Relaxed structures: amorphous SiO2/HfO2 with an oxide layer of 75% Gd and 25% Sc

Each slab has the added oxide between SiO2 below and HfO2 above. Learned potentials melted, quenched and relaxed it. DFT then relaxed only its middle, for up to 12 steps.

A slab (Gd6Hf24O108Sc2Si24), relaxed in r2SCAN:
164
Lattice="10.5 0 0 0 10.5 0 0 0 29" pbc="T T F"
O 0.076 7.246 5.066
O 2.615 6.814 5.242
O 3.907 4.44 5.646
O 7.717 6.801 5.595
O 5.443 2.107 5.732
O 1.752 9.341 5.707
O 6.523 4.466 5.783
Si 1.427 7.761 5.817
O 3.986 0.092 5.892
O 5.176 6.732 5.884
Si 9.23 7.217 5.995
Si 3.738 6.014 6.074
O 6.92 10.473 6.078
Si 5.208 3.607 6.209
O 9.103 8.836 6.181
Si 5.449 0.635 6.412
Si 6.545 5.991 6.351
Si 2.524 10.424 6.639
Si 8.323 10.082 6.848
O 1.488 1.186 6.865
O 9.539 5.99 7.039
O 9.348 0.839 7.05
O 10.342 3.313 7.079
O 1.266 7.563 7.434
Si 0.108 1.765 7.56
O 3.376 6.123 7.659
O 5.057 3.62 7.826
Si 10.142 4.735 7.86
O 5.37 0.556 8.031
O 6.45 5.825 8.002
O 2.964 9.984 8.158
O 7.96 9.428 8.275
Si 2.001 6.512 8.43
O 1.083 5.178 8.47
Si 5.653 4.68 8.889
Si 4.172 0.146 9.037
O 9.2 4.333 9.075
O 0.267 1.738 9.176
O 6.822 4.044 9.805
Si 8.476 9.607 9.807
O 10.11 9.815 9.76
O 3.891 1.479 9.931
O 2.162 7.156 9.867
O 4.57 5.069 10.008
O 4.458 9.425 10.061
Si 0.344 0.633 10.361
Si 8.289 4.301 10.389
O 7.87 0.434 10.576
O 8.161 8.254 10.665
O 1.835 0.48 10.95
O 8.838 5.63 11.197
Si 2.982 1.69 11.281
O 8.561 3.024 11.343
O 2.357 3.206 11.261
O 4.804 7.181 11.302
Si 1.553 7.205 11.355
Si 4.222 8.631 11.431
Si 4.93 5.591 11.52
O 0.027 7.693 11.478
Si 8.96 7.203 11.632
O 10.074 1.021 11.742
Si 8.489 1.451 11.74
O 1.466 5.708 11.968
O 2.618 8.335 11.985
O 6.346 5.353 12.171
Si 2.355 4.356 12.44
O 3.837 4.995 12.558
O 4.955 9.489 12.568
O 3.465 1.288 12.731
O 7.926 1.171 13.205
O 8.531 7.258 13.188
Gd 2.082 10.122 13.592
O 1.621 3.928 13.761
Gd 10.019 4.722 13.809
O 7.857 4.14 14.044
Sc 6.884 5.902 13.993
Si 5.281 9.264 14.16
O 5.86 7.763 14.331
O 0.38 8.986 14.33
Gd 8.667 9.509 14.335
O 9.87 2.768 14.614
O 6.229 10.356 14.848
O 3.792 9.34 14.871
Hf 7.843 2.39 14.992
O 2.054 1.09 15.232
O 5.72 5.407 15.538
O 5.933 2.672 15.617
O 9.658 5.618 15.75
O 9.138 0.718 15.81
Gd 4.26 1.29 15.762
Hf 0.452 1.865 15.992
Gd 4.29 7.028 15.956
Gd 0.36 7.45 16.136
O 2.304 6.195 16.156
O 8.895 8.635 16.197
O 8.017 3.329 16.853
Hf 5.878 4.123 17.101
O 0.795 3.42 17.172
O 3.866 3.147 17.263
O 0.35 0.857 17.748
Hf 9.27 4.746 17.656
O 4.671 8.29 17.716
Hf 9.222 10.012 17.653
O 4.454 0.595 17.805
Hf 2.361 4.79 17.782
O 4.332 5.598 17.823
O 7.473 0.672 17.909
O 7.474 5.654 17.865
O 0.525 5.794 17.98
O 0.219 8.595 18.103
O 7.819 8.767 18.533
Hf 5.953 9.809 18.508
O 5.97 3.102 18.918
Hf 4.036 2.042 19.189
O 9.37 3.277 19.163
Hf 7.696 2.055 19.345
O 2.323 3.381 19.326
Hf 4.352 7.057 19.341
Hf 0.682 2.047 19.352
Hf 7.47 7.03 19.401
Sc 0.553 7.169 19.417
O 2.453 6.277 19.613
O 9.357 0.744 19.829
O 2.366 0.9 19.819
O 9.274 6.185 19.797
O 5.838 0.762 19.912
O 5.848 5.891 19.903
O 5.788 8.425 19.916
O 0.61 1.963 21.485
O 4.1 1.962 21.485
O 7.606 1.958 21.483
O 0.613 7.21 21.466
O 4.096 7.21 21.468
O 7.606 7.204 21.464
O 0.608 4.68 21.678
O 4.108 4.681 21.678
O 7.607 4.676 21.669
O 0.611 9.934 21.668
O 4.106 9.935 21.668
O 7.608 9.93 21.662
Hf 5.858 0.548 21.96
Hf 9.359 0.548 21.961
Hf 2.358 0.554 21.966
Hf 2.357 5.798 21.957
Hf 5.859 5.792 21.952
Hf 9.358 5.791 21.952
Hf 7.608 8.456 23.048
Hf 0.608 3.211 23.073
Hf 4.108 3.211 23.072
Hf 7.608 3.209 23.069
Hf 0.61 8.458 23.053
Hf 4.106 8.459 23.054
O 2.357 1.915 23.448
O 5.858 1.913 23.438
O 9.358 1.911 23.441
O 2.356 7.165 23.431
O 5.856 7.163 23.419
O 9.359 7.161 23.42
O 2.358 4.36 23.491
O 5.861 4.357 23.491
O 9.354 4.356 23.49
O 2.358 9.608 23.485
O 5.86 9.604 23.48
O 9.357 9.601 23.478

A slab (Gd6Hf24O108Sc2Si24), relaxed in r2SCAN:
164
Lattice="10.5 0 0 0 10.5 0 0 0 29" pbc="T T F"
O 3.533 9.895 5.129
O 1.272 0.677 5.218
O 3.287 2.171 5.185
O 3.229 7.18 5.479
O 9.991 2.781 5.572
Si 2.821 0.724 5.732
O 2.45 4.68 5.696
O 9.232 0.253 5.921
O 5.011 3.895 5.873
Si 0.002 1.269 5.979
O 7.404 2.807 6.029
Si 3.462 3.5 6.092
Si 3.416 8.642 6.16
Si 2.376 6.126 6.39
Si 8.826 3.444 6.5
O 8.62 5.064 6.599
O 0.836 6.633 6.552
Si 6.089 3.212 6.876
O 1.993 8.897 6.956
O 7.237 9.408 7.047
O 4.726 8.61 7.093
Si 8.752 9.887 7.221
O 3.221 0.674 7.338
O 6.768 6.92 7.293
O 9.786 8.64 7.393
O 0.48 1.343 7.539
Si 0.744 7.982 7.482
O 5.498 1.942 7.698
O 3.233 3.182 7.691
Si 7.53 5.58 7.715
Si 6.188 8.374 7.711
O 6.457 4.384 7.928
O 3.021 6.167 7.905
O 9.069 2.975 8.042
Si 3.953 1.817 8.24
O 8.807 0.345 8.54
Si 9.789 1.639 8.599
O 1.08 7.553 9.019
O 8.053 6.07 9.206
Si 2.383 6.642 9.341
O 6.47 8.354 9.318
O 3.873 1.399 9.778
O 3.56 7.489 10.048
O 10.338 1.888 10.103
Si 7.229 7.121 10.168
O 1.936 5.469 10.389
O 5.912 6.348 10.789
O 3.595 3.625 10.987
Si 4.079 2.119 11.207
O 8.128 2.644 11.217
Si 4.597 7.164 11.252
O 8.112 7.722 11.356
Si 9.455 1.727 11.474
O 5.626 2.135 11.611
Si 2.748 4.823 11.634
O 9.156 0.173 11.71
O 4.916 8.502 12.043
O 3.76 6.046 12.191
Si 6.969 2.627 12.333
O 3.329 1.283 12.377
O 10.155 2.305 12.836
Gd 8.269 9.184 12.84
O 6.875 4.129 13.018
O 2.135 4.327 13.032
Gd 4.261 9.948 13.425
O 7.313 1.58 13.515
Gd 1.504 1.641 13.7
O 2.089 9.754 13.773
O 1.439 6.976 13.874
O 10.093 8.89 14.199
Sc 3.062 5.811 14.269
Si 1.183 8.503 14.271
Si 6.36 4.761 14.426
O 6.328 9.141 14.409
O 6.753 6.363 14.512
O 4.751 4.558 14.624
O 4.297 7.492 14.775
Gd 8.756 2.399 14.99
Si 5.876 7.641 15.03
O 4.695 0.703 15.378
O 10.465 0.996 15.38
O 2.376 2.658 15.448
O 10.398 4.06 15.405
O 6.992 3.882 15.646
O 1.321 8.381 15.949
Gd 4.75 2.821 16.076
Si 1.313 3.689 16.108
O 2.132 5.15 16.106
Gd 10.421 6.433 16.115
O 7.533 0.848 16.276
Hf 10.369 9.815 16.411
Hf 5.937 10.097 16.418
O 6.282 8.088 16.567
O 9.067 8.251 16.632
O 1.107 3.474 17.717
O 4.179 9.544 17.762
O 3.829 3.519 17.894
O 1.28 9.904 17.917
O 9.022 2.948 18.01
O 9.11 6.131 18.012
O 1.17 6.641 17.991
O 6.603 6.165 18.103
O 9.363 10.357 18.067
O 6.276 2.491 18.248
O 3.737 6.566 18.161
Hf 7.739 7.802 18.197
Hf 7.932 1.275 18.294
Hf 2.487 8.31 18.305
Hf 2.47 4.973 18.384
O 6.655 10.144 18.388
Sc 7.7 4.529 18.525
Hf 4.861 3.042 19.585
Hf 10.437 3.067 19.563
Hf 5.193 6.352 19.582
Hf 10.355 6.534 19.645
Hf 5.022 9.783 19.588
O 6.216 8.078 19.684
Hf 0.106 10.17 19.656
O 0.971 1.406 19.808
O 1.039 4.803 19.835
O 1.042 8.289 19.839
O 6.187 4.56 19.9
O 8.93 8.079 19.896
O 4.226 1.157 19.991
O 3.643 8.334 20.038
O 8.853 1.253 20.107
O 9.004 4.676 20.107
O 3.666 4.753 20.075
O 4.887 2.965 21.705
O 10.139 2.959 21.721
O 4.888 6.466 21.701
O 10.139 6.461 21.722
O 4.886 9.967 21.704
O 10.137 9.957 21.719
O 2.361 2.965 21.903
O 7.613 2.967 21.91
O 2.359 6.464 21.898
O 7.615 6.469 21.91
O 2.359 9.961 21.9
O 7.611 9.971 21.911
Hf 3.478 1.214 22.186
Hf 8.729 1.217 22.205
Hf 3.478 4.716 22.185
Hf 8.73 4.717 22.206
Hf 3.477 8.214 22.183
Hf 8.729 8.22 22.204
Hf 0.899 2.961 23.3
Hf 6.139 2.968 23.293
Hf 0.897 6.462 23.3
Hf 6.139 6.469 23.29
Hf 0.897 9.96 23.298
Hf 6.138 9.969 23.293
O 2.049 1.211 23.718
O 4.848 1.221 23.661
O 7.29 1.22 23.728
O 10.107 1.211 23.674
O 2.045 4.715 23.718
O 4.847 4.721 23.66
O 7.287 4.719 23.723
O 10.102 4.71 23.678
O 2.046 8.209 23.718
O 4.847 8.219 23.657
O 7.287 8.22 23.724
O 10.102 8.217 23.677

A slab (Gd6Hf24O108Sc2Si24), relaxed in r2SCAN:
164
Lattice="10.5 0 0 0 10.5 0 0 0 29" pbc="T T F"
O 6.418 1.572 5.27
O 6.151 4.342 5.296
O 4.098 6.416 5.271
O 1.29 6.825 5.315
O 8.534 3.008 5.443
O 9.166 7.465 5.415
O 7.341 9.453 5.576
O 0.769 2.7 5.842
Si 6.956 3.012 5.839
O 6.619 6.899 5.847
O 4.811 10.078 5.835
O 10.021 4.987 5.904
Si 5.498 5.743 5.903
Si 6.309 0.128 6.029
Si 10.364 6.546 6.045
Si 2.75 7.057 6.01
Si 7.791 7.989 6.13
O 2.774 8.665 6.241
O 2.642 0.963 6.3
Si 9.867 3.431 6.25
Si 3.431 10.082 6.663
Si 2.055 2.389 6.798
O 3.116 3.634 6.818
O 5.06 5.32 7.41
O 2.64 6.227 7.404
O 6.863 2.955 7.472
O 6.517 0.387 7.614
O 10.346 6.828 7.656
O 8.091 8.083 7.737
O 9.66 3.035 7.825
Si 3.524 4.917 7.763
O 3.594 10.123 8.27
O 1.585 2.335 8.356
Si 6.589 1.735 8.499
Si 9.029 7.041 8.576
O 8.13 5.674 8.75
Si 0.236 2.979 9.081
O 5.15 2.097 9.178
O 3.479 4.669 9.341
O 0.416 4.563 9.619
O 7.556 1.336 9.774
Si 3.301 9.839 9.805
O 9.769 6.982 10.054
O 6.064 4.673 10.195
Si 7.406 5.536 10.205
O 1.841 9.285 10.213
O 4.348 8.663 10.299
O 10.299 2.191 10.39
O 3.34 0.782 10.561
Si 4.486 4.695 10.599
Si 4.56 1.818 10.673
Si 10.144 5.517 10.696
O 7.17 6.991 10.888
O 8.615 4.769 11.01
Si 7.205 0.668 11.233
O 4.204 3.267 11.347
O 4.248 6.075 11.418
O 7.5 9.586 11.409
O 5.643 0.95 11.496
Si 4.276 7.705 11.63
Si 1.59 8.97 11.788
O 0.229 8.244 12.004
Si 7.148 8.124 12.086
O 0.177 5.333 12.22
Gd 9.664 3.025 12.264
O 7.951 1.539 12.415
O 2.869 8.057 12.351
O 5.564 8.092 12.539
O 1.646 10.283 12.748
O 8.074 7.794 13.363
O 0.125 1.654 13.713
Gd 10.358 7.172 13.75
O 5.826 2.243 13.935
Si 0.708 0.145 14.023
Si 7.4 1.956 14.026
O 8.207 3.39 14.186
O 10.191 9.489 14.489
O 2.925 3.725 14.922
O 7.777 0.709 14.958
O 1.737 0.488 15.275
Sc 4.539 2.53 15.324
Gd 1.108 2.735 15.405
O 1.52 7.184 15.361
Gd 8.111 9.075 15.507
Gd 3.286 5.831 15.709
O 9.427 7.098 15.822
Gd 7.994 5.18 15.872
O 4.182 7.897 15.861
O 5.479 4.235 15.996
Sc 3.207 9.634 16.049
O 4.611 0.576 16.09
O 6.789 7.097 16.117
O 10.132 4.159 16.155
Hf 0.521 7.335 17.094
O 1.763 5.53 17.402
Hf 5.522 7.739 17.424
O 1.521 9.316 17.431
O 6.666 9.508 17.421
O 1.389 2.251 17.617
O 9.384 9.4 17.584
O 4.074 2.487 17.67
O 4.363 5.92 17.788
O 9.468 2.118 17.851
Hf 5.391 0.62 18.04
Hf 5.402 4.079 17.958
O 7.217 4.935 18.021
O 4.128 9.379 17.956
Hf 0.224 0.445 18.077
O 6.564 2.388 18.123
Hf 0.108 4.025 18.112
O 9.795 5.906 18.075
O 6.9 7.484 19.041
O 1.566 7.433 19.087
Hf 2.776 2.312 19.243
Hf 2.832 5.831 19.247
Hf 8.038 9.219 19.16
Hf 8.132 2.064 19.309
Hf 2.674 9.106 19.311
Hf 8.287 6.016 19.354
O 6.934 0.395 19.495
O 1.658 0.48 19.452
O 1.635 4.05 19.497
O 9.456 0.441 19.731
O 4.192 0.758 19.711
O 9.177 3.982 19.717
O 4.215 4.085 19.726
O 4.002 7.54 19.806
O 9.307 7.7 19.841
O 2.929 2.308 21.395
O 8.179 2.308 21.398
O 2.929 5.81 21.395
O 8.179 5.808 21.397
O 2.93 9.307 21.394
O 8.179 9.306 21.396
O 0.206 2.305 21.597
O 5.458 2.307 21.593
O 0.207 5.804 21.595
O 5.458 5.806 21.592
O 0.207 9.305 21.594
O 5.457 9.307 21.591
Hf 4.346 0.558 21.879
Hf 9.596 0.553 21.882
Hf 4.346 4.057 21.878
Hf 9.595 4.054 21.883
Hf 4.345 7.557 21.877
Hf 9.595 7.554 21.882
Hf 1.682 2.304 22.982
Hf 6.931 2.305 22.982
Hf 1.683 5.804 22.982
Hf 6.932 5.806 22.982
Hf 1.684 9.303 22.981
Hf 6.931 9.306 22.981
O 0.537 0.553 23.407
O 2.979 0.556 23.351
O 5.786 0.557 23.404
O 8.228 0.555 23.355
O 0.537 4.054 23.41
O 2.978 4.056 23.35
O 5.787 4.058 23.406
O 8.227 4.057 23.356
O 0.539 7.554 23.407
O 2.979 7.557 23.353
O 5.787 7.557 23.404
O 8.228 7.557 23.357

A slab (Gd6Hf24O108Sc2Si24), relaxed in r2SCAN:
164
Lattice="10.5 0 0 0 10.5 0 0 0 29" pbc="T T F"
O 2.559 4.74 5.213
O 4.433 6.752 5.227
O 5.259 4.156 5.282
O 10.474 4.151 5.55
Si 4.066 5.213 5.661
O 2.59 8.597 5.659
O 5.133 9.379 5.723
O 5.955 1.586 5.767
O 10.284 9.016 5.938
O 7.864 3.404 5.96
Si 6.244 3.152 6.147
Si 4.122 8.143 6.066
Si 1.242 4.993 6.165
O 0.971 6.608 6.196
O 7.634 10.082 6.224
Si 6.064 0.06 6.381
Si 1.165 8.214 6.367
Si 9.262 3.897 6.625
Si 8.955 9.348 6.863
O 3.843 5.244 7.26
O 9.126 5.378 7.267
O 8.441 7.936 7.437
O 5.896 3.523 7.693
O 1.379 4.453 7.716
O 4.256 7.725 7.664
O 9.848 2.943 7.839
O 5.434 0.229 7.881
O 1.408 8.662 7.9
O 6.817 6.023 8.04
Si 8.358 6.497 8.117
O 9.446 10.3 8.077
Si 3.867 6.323 8.454
Si 0.545 3.571 8.814
Si 6.134 4.733 8.754
O 3.238 10.281 8.847
Si 1.914 9.499 9.193
Si 4.641 0.443 9.265
O 2.481 6.379 9.308
O 1.652 2.639 9.518
O 4.88 5.533 9.456
O 8.902 6.558 9.611
O 0.835 0.058 9.689
Si 9.728 10.365 9.664
O 4.204 1.976 9.82
O 7.035 4.167 9.981
O 10.436 4.424 10.006
O 9.225 1.308 10.281
O 5.462 10.286 10.444
O 2.184 8.583 10.531
Si 2.859 2.49 10.58
O 9.294 9.155 10.597
Si 9.739 5.697 10.662
Si 1.971 7.014 10.704
O 0.441 6.671 11.185
O 3.088 3.877 11.433
Si 7.407 4.209 11.57
O 2.419 1.391 11.704
O 8.749 5.121 11.781
Si 8.992 1.562 11.852
O 2.902 6.495 11.941
O 7.847 2.682 11.997
Gd 6.099 0.447 12.349
O 8.361 0.273 12.584
O 10.406 2.077 12.592
O 6.245 4.584 12.555
Si 2.872 4.967 12.614
Si 1.29 1.081 12.805
Gd 9.492 8.747 12.755
O 0.858 10.064 12.932
O 1.487 4.725 13.432
O 5.201 2.028 13.546
O 8.311 7.157 13.621
O 5.012 9.604 13.641
O 4.004 5.211 13.734
Gd 3.663 7.828 13.985
O 1.379 7.785 14.109
O 1.689 1.574 14.304
Hf 5.409 3.878 14.284
Hf 0.383 3.317 14.53
O 9.896 5.013 14.998
O 9.284 10.093 15.045
Gd 4.717 0.615 15.316
Hf 8.161 6.263 15.304
Gd 1.002 9.78 15.344
O 6.917 4.552 15.435
Hf 1.058 6.257 15.381
O 6.976 1.198 15.47
O 9.512 2.192 15.555
O 3.206 9.448 15.616
Si 8.54 0.842 15.681
O 4.276 3.07 15.816
O 3.004 6.768 15.85
O 10.002 7.537 15.875
O 6.81 7.715 15.902
O 1.506 3.679 16.061
O 1.445 1.07 17.349
Hf 2.873 2.81 17.35
Sc 3.276 8.224 17.25
Si 6.334 8.289 17.313
O 5.356 9.629 17.334
O 8.609 0.814 17.363
Gd 6.688 2.616 17.382
O 1.003 6.215 17.472
O 8.488 6.218 17.475
O 1.224 8.86 17.451
O 4.587 1.573 17.619
Sc 10.212 2.366 17.761
O 5.137 7.23 17.817
Hf 10.01 7.567 17.903
O 7.631 8.731 18.249
O 8.629 3.444 18.293
O 3.42 4.437 18.354
O 6.24 4.315 18.633
O 1.144 3.414 18.657
O 3.192 9.362 18.998
Hf 1.386 10.333 19.001
Hf 4.668 0.225 19.068
Hf 8.103 5.187 19.088
Hf 1.546 5.254 19.112
Hf 4.876 5.708 19.099
O 10.071 9.153 19.231
Hf 8.446 10.366 19.152
O 6.637 0.995 19.433
O 10.106 1.173 19.514
O 3.004 1.303 19.598
O 10.082 6.242 19.564
O 3.052 6.563 19.619
O 6.664 6.518 19.71
O 1.342 0.03 21.217
O 4.84 0.031 21.217
O 8.344 0.03 21.218
O 1.34 5.281 21.215
O 4.842 5.281 21.216
O 8.343 5.281 21.214
O 1.342 2.556 21.409
O 4.842 2.556 21.411
O 8.339 2.556 21.409
O 1.341 7.808 21.407
O 4.842 7.807 21.41
O 8.341 7.807 21.409
Hf 3.091 1.441 21.7
Hf 6.59 1.442 21.7
Hf 10.09 1.441 21.699
Hf 3.091 6.692 21.698
Hf 6.591 6.692 21.698
Hf 10.09 6.691 21.698
Hf 1.342 4.027 22.798
Hf 4.842 4.028 22.799
Hf 8.341 4.028 22.799
Hf 1.342 9.277 22.799
Hf 4.842 9.278 22.8
Hf 8.343 9.277 22.8
O 3.091 0.071 23.175
O 6.591 0.07 23.174
O 10.092 0.072 23.174
O 3.091 2.88 23.225
O 6.591 2.879 23.227
O 10.091 2.88 23.222
O 3.09 5.322 23.172
O 6.593 5.321 23.172
O 10.09 5.322 23.172
O 3.09 8.13 23.224
O 6.592 8.129 23.226
O 10.092 8.129 23.223

A slab (Gd6Hf24O108Sc2Si24), relaxed in r2SCAN:
164
Lattice="10.5 0 0 0 10.5 0 0 0 29" pbc="T T F"
O 8.712 0.802 5.18
O 3.571 0.845 5.347
O 0.924 1.578 5.295
O 3.072 6.178 5.336
O 9.361 3.34 5.422
O 2.744 3.464 5.436
O 8.337 8.736 5.621
O 6.132 10.405 5.578
O 0.664 5.128 5.743
Si 9.87 1.815 5.759
O 8.807 6.131 5.831
O 4.128 8.732 5.806
Si 2.43 1.911 5.864
Si 7.721 10.218 5.923
Si 2.249 4.91 5.984
Si 4.583 10.281 6.105
Si 9.651 4.77 6.165
Si 3.612 7.319 6.392
Si 8.448 7.494 6.662
O 4.711 6.505 7.27
O 9.931 1.533 7.363
O 7.008 7.413 7.355
O 2.352 7.602 7.402
O 2.51 1.845 7.491
O 7.852 10.403 7.536
O 2.392 4.998 7.609
O 4.439 0.126 7.708
O 9.295 4.494 7.738
O 9.434 7.773 7.939
O 7.606 2.42 8.032
O 6.715 4.896 8.12
Si 6.062 6.389 8.13
Si 8.604 1.15 8.217
Si 2.115 6.365 8.44
Si 3.667 1.329 8.509
Si 7.96 3.932 8.491
O 4.771 2.489 8.886
O 0.647 6.352 9.096
Si 10.059 7.504 9.384
O 3.075 0.461 9.727
O 5.799 6.722 9.682
O 8.797 0.944 9.792
O 3.038 6.455 9.788
O 8.241 4.249 10.057
O 0.262 8.805 10.079
O 8.921 6.877 10.355
Si 5.112 2.702 10.518
O 5.106 4.308 10.759
O 6.569 2.029 10.884
Si 5.545 5.837 11.018
Si 8.39 5.532 11.062
Si 8.008 1.314 11.173
Si 3.329 0.481 11.343
O 3.948 2.017 11.421
Si 2.848 6.628 11.394
Si 0.935 9.148 11.546
O 1.759 0.051 11.794
O 6.964 5.819 11.79
O 2.013 7.946 11.805
O 4.445 6.689 11.92
O 9.041 2.299 11.968
O 7.83 10.406 11.966
O 2.162 5.356 12.075
O 4.356 10.016 12.081
O 9.425 5.046 12.185
O 10.19 9.197 12.584
Si 9.653 3.581 12.79
O 0.771 3.299 12.893
Si 8.638 9.473 13.093
Si 2.05 4.322 13.334
O 7.747 8.186 13.438
Gd 5.414 8.738 13.511
O 3.326 3.474 13.702
O 9.129 3.356 14.27
O 8.825 10.493 14.336
Gd 0.055 1.398 14.415
O 1.648 5.069 14.743
O 3.755 8.404 14.779
O 2.042 1.298 15.219
O 6.429 9.03 15.599
Sc 7.63 7.432 15.808
Gd 2.936 3.326 15.909
Gd 2.772 6.712 15.862
O 7.088 5.425 16.126
Gd 2.86 10.028 16.103
Gd 7.963 3.352 16.17
O 6.653 1.586 16.3
O 9.713 1.688 16.328
O 1.368 8.475 16.297
Sc 7.965 10.411 16.28
O 4.265 5.057 16.359
O 9.058 8.601 16.402
O 3.916 2.612 17.735
Hf 5.697 5.454 17.718
O 1.378 3.394 17.805
O 1.788 6.252 17.787
O 6.87 7.268 17.823
Hf 0.112 8.708 17.845
O 1.404 0.065 17.864
O 4.273 7.186 17.875
O 4.171 10.284 17.949
O 6.455 3.53 18.02
O 9.377 10.44 18.043
Hf 5.638 1.617 18.149
O 9.261 3.593 18.061
O 9.728 6.787 18.135
O 6.751 10.29 18.071
Hf 0.141 1.669 18.247
Hf 0.316 5.065 18.526
Hf 5.542 8.708 18.485
O 1.768 8.524 19.314
Hf 2.911 6.762 19.432
Hf 2.949 3.271 19.457
O 6.983 5.379 19.539
Hf 8.214 6.998 19.528
Hf 2.771 10.367 19.514
Hf 7.922 3.582 19.596
O 4.242 5.059 19.592
Hf 8.127 10.399 19.623
O 1.719 1.653 19.712
O 7.029 1.71 19.657
O 1.705 5.019 19.939
O 6.961 8.642 19.935
O 9.513 8.701 19.927
O 4.298 1.605 19.98
O 9.533 1.652 19.959
O 4.221 8.658 20.021
O 9.454 5.145 20.064
O 3.111 3.384 21.62
O 8.366 3.403 21.619
O 3.117 6.874 21.626
O 8.369 6.902 21.618
O 3.111 10.397 21.629
O 8.363 10.391 21.627
O 0.388 3.396 21.821
O 5.64 3.393 21.807
O 0.396 6.896 21.818
O 5.642 6.89 21.809
O 0.39 10.393 21.834
O 5.635 10.395 21.823
Hf 4.519 1.645 22.11
Hf 9.777 1.646 22.112
Hf 4.521 5.14 22.104
Hf 9.776 5.148 22.105
Hf 4.528 8.639 22.107
Hf 9.776 8.643 22.117
Hf 1.86 3.392 23.208
Hf 7.105 3.398 23.2
Hf 1.86 6.888 23.21
Hf 7.11 6.893 23.2
Hf 1.861 10.392 23.217
Hf 7.108 10.395 23.208
O 0.709 1.646 23.642
O 3.15 1.645 23.586
O 5.957 1.651 23.633
O 8.396 1.652 23.574
O 0.707 5.146 23.638
O 3.15 5.131 23.58
O 5.955 5.144 23.629
O 8.397 5.152 23.57
O 0.712 8.638 23.647
O 3.152 8.635 23.574
O 5.961 8.641 23.631
O 8.4 8.644 23.583

A slab (Gd6Hf24O108Sc2Si24), relaxed in r2SCAN:
164
Lattice="10.5 0 0 0 10.5 0 0 0 29" pbc="T T F"
O 4.519 5.859 5.201
O 6.736 7.377 5.34
O 4.384 8.617 5.302
O 4.951 3.143 5.535
O 5.227 0.574 5.737
O 8.844 5.83 5.678
Si 5.155 7.275 5.724
O 8.979 3.137 5.877
O 2.621 10.382 5.99
O 0.638 4.596 6.134
Si 4.517 4.554 6.192
Si 4.161 9.939 6.209
Si 8.043 7.101 6.275
O 9.036 8.365 6.337
O 8.569 0.456 6.383
O 1.422 2.11 6.445
Si 9.541 4.578 6.394
Si 5.426 1.963 6.552
Si 8.461 1.982 6.899
O 3.075 4.313 6.885
Si 1.598 0.597 7.025
Si 1.624 3.633 6.999
O 6.899 2.22 7.118
Si 9.264 9.726 7.173
O 0.322 10.137 7.218
O 5.689 4.797 7.299
O 5.017 7.252 7.35
O 7.51 6.721 7.772
O 4.37 9.854 7.848
O 4.508 1.939 7.906
O 9.303 4.631 8.027
Si 6.006 6.187 8.071
O 9.339 2.092 8.28
O 2.257 0.732 8.504
O 1.1 3.578 8.552
O 8.564 9.489 8.64
Si 3.866 0.668 8.69
Si 10.008 3.449 8.912
O 5.637 6.146 9.627
O 6.422 9.656 9.99
Si 7.993 9.299 10.131
O 4.242 0.46 10.265
O 8.172 7.698 10.323
O 9.825 3.294 10.492
O 4.284 8.321 10.621
O 3.161 5.995 10.708
Si 4.577 6.721 10.704
Si 5.093 9.693 10.877
O 8.426 5.263 11.341
O 0.039 6.762 11.282
Si 8.948 6.807 11.383
O 8.467 10.107 11.453
Si 9.214 3.962 11.808
O 5.347 6.522 12.145
Gd 1.78 6.066 12.266
O 5.43 9.804 12.504
O 8.108 3.08 12.604
O 0.042 4.14 12.813
O 8.371 7.313 12.82
Gd 7.617 0.06 13.37
O 3.615 4.925 13.416
Si 5.009 5.757 13.506
O 2.643 8.021 13.592
O 6.122 1.976 13.789
O 6.14 4.59 13.809
O 1.984 2.601 13.922
Si 7.085 3.263 13.854
Si 0.48 3.076 14.045
O 0.146 7.211 14.142
O 9.842 1.941 14.266
Si 8.979 7.416 14.289
Hf 4.384 9.292 14.329
Gd 4.052 2.924 14.41
O 3.601 0.531 14.708
O 5.018 6.835 14.732
O 8.733 8.979 14.683
Si 1.53 7.844 14.767
O 6.109 9.958 15.189
O 7.778 3.359 15.328
O 8.374 6.343 15.31
O 0.355 3.932 15.464
O 1.248 9.207 15.551
O 1.992 6.535 15.691
O 3.884 8.634 16.138
Sc 2.231 0.474 16.219
O 4.506 4.444 16.162
O 8.095 0.671 16.259
Hf 9.385 2.329 16.273
O 0.349 0.997 16.512
Hf 3.929 6.731 16.519
Gd 9.783 9.477 16.583
Gd 7.178 5.119 16.657
Si 6.703 10.366 16.656
Hf 0.557 5.436 16.876
O 10.201 7.162 17.186
O 9.336 4.205 17.357
O 2.969 2.233 17.604
O 7.007 9.031 17.554
O 5.593 6.485 17.713
O 5.839 0.671 17.808
O 2.393 5.01 17.765
Hf 4.11 3.825 18.047
O 2.391 10.287 18.042
O 6.088 3.586 18.214
O 2.821 7.416 18.298
O 9.363 1.943 18.404
O 9.577 9.416 18.757
O 0.341 5.373 19.144
O 7.894 5.495 19.142
Hf 9.461 3.779 19.343
Gd 9.441 7.282 19.281
Hf 6.098 9.498 19.35
Hf 2.552 1.439 19.474
Sc 6.204 1.99 19.475
Hf 2.663 9.065 19.495
Hf 2.266 6.034 19.598
Hf 6.038 6.209 19.639
O 4.172 5.265 19.669
Hf 9.623 0.536 19.789
O 4.155 10.486 19.829
O 7.503 0.253 19.916
O 4.194 2.649 19.967
O 7.336 7.936 20.016
O 1.115 0.058 20.092
O 0.757 2.768 20.061
O 1.084 7.785 20.113
O 4.598 8.015 20.054
O 7.86 2.947 20.206
O 2.561 1.436 21.716
O 6.054 1.434 21.717
O 9.548 1.434 21.718
O 2.558 6.692 21.691
O 6.051 6.688 21.695
O 9.55 6.689 21.692
O 2.558 3.963 21.901
O 6.053 3.96 21.912
O 9.554 3.96 21.907
O 2.56 9.219 21.889
O 6.063 9.217 21.892
O 9.558 9.217 21.89
Hf 0.806 2.848 22.199
Hf 4.305 2.845 22.203
Hf 7.803 2.846 22.204
Hf 0.809 8.102 22.17
Hf 4.31 8.1 22.171
Hf 7.808 8.099 22.174
Hf 2.561 0.178 23.294
Hf 6.061 0.178 23.296
Hf 9.558 0.178 23.295
Hf 2.557 5.441 23.28
Hf 6.054 5.441 23.287
Hf 9.555 5.44 23.282
O 0.805 6.732 23.641
O 4.303 6.732 23.649
O 7.803 6.733 23.65
O 0.807 1.474 23.669
O 4.307 1.472 23.678
O 7.803 1.474 23.679
O 0.808 4.293 23.716
O 4.302 4.29 23.724
O 7.806 4.293 23.722
O 0.81 9.53 23.708
O 4.311 9.528 23.708
O 7.812 9.529 23.713
